Relaxed structures: PtAl with In on 3 of 12 Al sites

The cell and atoms relaxed within their starting symmetry. The learned potential PET-MAD chose the sites of any additives.

The crystal (Al9In3Pt12), relaxed in r2SCAN:
24
Lattice="6.974 0.0164 -0.0146 -3.4728 6.0715 0.0204 -0.018 0.0187 8.7229" pbc="T T T"
Al 2.85 2.403 0.411
Al -1.719 4.29 0.385
Al 2.411 5.435 0.402
Pt -0.002 6.036 1.226
Al 0.014 2.026 1.533
Pt 4.636 2.738 2.282
Pt 1.679 3.832 2.298
Pt -2.766 5.643 2.289
In 5.246 0.302 3.366
In 2.389 1.4 3.369
Al -0.64 4.427 3.352
Pt -0.039 2.157 4.385
In 3.501 4.064 4.422
Pt 0.973 4.686 5.479
Pt -1.723 5.874 5.516
Pt 4.177 1.625 5.57
Al 6.329 0.417 6.325
Al 1.708 2.298 6.334
Al -1.113 3.427 6.358
Pt 3.463 4.077 7.212
Al 0 6.079 7.411
Pt 1.069 0.658 8.282
Pt 5.229 1.789 8.295
Pt 0.653 3.664 8.264
